Relaxed structures from a DFT study of AlCl3 adsorbed on bare tetragonal W2N(001), of the β-Mo2N type

They can include metastable forms and reference structures, such as a clean host or a free molecule. Learned potentials proposed many of the starting structures, and made any amorphous part.

A slab (32 N and 64 W atoms), relaxed in vdW-DF2 with the first 48 atoms held:
96
Lattice="12.4571 0 0 0 12.4571 0 0 0 27.7911" pbc="T T F"
W 3.115 0 5.146
W 9.343 0 5.146
W 0 3.115 5.146
W 6.228 3.115 5.146
W 3.115 6.228 5.146
W 9.343 6.228 5.146
W 0 9.343 5.146
W 6.228 9.343 5.146
N 4.671 1.557 5.294
N 10.9 1.557 5.294
N 1.557 4.671 5.294
N 7.786 4.671 5.294
N 4.671 7.786 5.294
N 10.9 7.786 5.294
N 1.557 10.9 5.294
N 7.786 10.9 5.294
W 0 0 5.441
W 6.228 0 5.441
W 3.115 3.115 5.441
W 9.343 3.115 5.441
W 0 6.228 5.441
W 6.228 6.228 5.441
W 3.115 9.343 5.441
W 9.343 9.343 5.441
W 1.557 1.557 7.164
W 7.786 1.557 7.164
W 4.671 4.671 7.164
W 10.9 4.671 7.164
W 1.557 7.786 7.164
W 7.786 7.786 7.164
W 4.671 10.9 7.164
W 10.9 10.9 7.164
N 3.115 0 7.311
N 9.343 0 7.311
N 0 3.115 7.311
N 6.228 3.115 7.311
N 3.115 6.228 7.311
N 9.343 6.228 7.311
N 0 9.343 7.311
N 6.228 9.343 7.311
W 4.671 1.557 7.458
W 10.9 1.557 7.458
W 1.557 4.671 7.458
W 7.786 4.671 7.458
W 4.671 7.786 7.458
W 10.9 7.786 7.458
W 1.557 10.9 7.458
W 7.786 10.9 7.458
W 0.001 0 9.348
W 6.229 -0.001 9.347
W 0 6.228 9.346
W 6.229 6.229 9.35
N 1.551 1.551 9.361
N 7.78 1.55 9.362
W 3.114 3.115 9.421
W 9.345 3.112 9.421
N 4.677 4.677 9.361
N 10.905 4.676 9.362
N 1.551 7.779 9.362
N 7.78 7.78 9.361
W 3.113 9.343 9.419
W 9.344 9.343 9.42
N 4.676 10.904 9.361
N 10.906 10.906 9.361
W 3.117 0.002 9.681
W 0.004 3.118 9.681
W 6.225 3.11 9.679
W 3.111 6.225 9.68
W 9.349 6.234 9.68
W 6.233 9.346 9.68
W 12.455 9.34 9.681
W 9.341 12.454 9.681
W 4.738 1.491 11.335
W 10.966 1.491 11.33
W 1.492 4.737 11.336
W 7.72 4.737 11.327
W 4.738 7.719 11.329
W 10.966 7.719 11.336
W 1.492 10.966 11.331
W 7.72 10.965 11.335
W 1.65 1.649 11.442
W 7.879 1.651 11.442
W 4.584 4.582 11.441
W 10.809 4.58 11.442
W 1.652 7.879 11.442
W 7.877 7.876 11.441
W 4.581 10.808 11.442
W 10.809 10.809 11.441
N 0.001 0 11.591
N 6.23 0.001 11.59
N 0.001 6.229 11.589
N 6.229 6.228 11.593
N 3.116 3.116 11.752
N 9.344 3.115 11.753
N 3.116 9.344 11.752
N 9.343 9.342 11.751
